Relaxed crystal structures

Ti2SnO5 (P21/m), relaxed in r2SCAN:
{"group": "P2_1/m", "cell": {"a": 3.782, "b": 11.555, "c": 5.125, "beta": 87.7}, "sites": [["Sn", "2e", 0.378, 0.25, 0.1084], ["Ti", "4f", 0.2515, 0.5958, 0.4065], ["O", "2e", 0.2763, 0.75, 0.551], ["O", "4f", 0.2509, 0.0725, 0.4913], ["O", "4f", 0.2783, 0.6185, 0.0755]]}

PbHf2O5 (Cmmm), relaxed in r2SCAN:
{"group": "Cmmm", "cell": {"a": 4.053, "b": 13.425, "c": 4.085}, "sites": [["Pb", "2a", 0, 0, 0], ["Hf", "4j", 0, 0.3453, 0.5], ["O", "2c", 0.5, 0, 0.5], ["O", "4i", 0, 0.3665, 0], ["O", "4j", 0, 0.1831, 0.5]]}

Zr2SnO5 (Pmmn), relaxed in r2SCAN:
{"group": "Pmmn", "origin": 2, "cell": {"a": 3.503, "b": 11.453, "c": 5.34}, "sites": [["Sn", "2a", 0.25, 0.25, 0.3464], ["Zr", "4e", 0.25, 0.5574, 0.2501], ["O", "2b", 0.25, 0.75, 0.3487], ["O", "4e", 0.25, 0.0834, 0.5301], ["O", "4e", 0.25, 0.5587, -0.1225]]}

PbHf2O5 (Pmmn), relaxed in r2SCAN:
{"group": "Pmmn", "origin": 2, "cell": {"a": 3.366, "b": 10.735, "c": 5.589}, "sites": [["Pb", "2a", 0.25, 0.25, 0.2096], ["Hf", "4e", 0.25, 0.562, 0.2558], ["O", "2b", 0.25, 0.75, 0.1978], ["O", "4e", 0.25, 0.0948, 0.5235], ["O", "4e", 0.25, 0.558, -0.1246]]}

Hf2SnO5 (Pmmn), relaxed in r2SCAN:
{"group": "Pmmn", "origin": 2, "cell": {"a": 3.468, "b": 11.261, "c": 5.346}, "sites": [["Sn", "2a", 0.25, 0.25, 0.3386], ["Hf", "4e", 0.25, 0.558, 0.2499], ["O", "2b", 0.25, 0.75, 0.3329], ["O", "4e", 0.25, 0.0838, 0.5289], ["O", "4e", 0.25, 0.5583, -0.1241]]}

Hf2SnO5 (Cmmm), relaxed in r2SCAN:
{"group": "Cmmm", "cell": {"a": 4.008, "b": 13.502, "c": 4.085}, "sites": [["Sn", "2a", 0, 0, 0], ["Hf", "4j", 0, 0.3466, 0.5], ["O", "2c", 0.5, 0, 0.5], ["O", "4i", 0, 0.3701, 0], ["O", "4j", 0, 0.1849, 0.5]]}

CaTi2O5 (Pmmn), relaxed in PBEsol:
{"group": "Pmmn", "origin": 2, "cell": {"a": 3.584, "b": 11.58, "c": 4.896}, "sites": [["Ca", "2a", 0.25, 0.25, 0.1354], ["Ti", "4e", 0.25, 0.5985, 0.396], ["O", "2b", 0.25, 0.75, 0.5429], ["O", "4e", 0.25, 0.0756, 0.4637], ["O", "4e", 0.25, 0.6284, 0.0544]]}
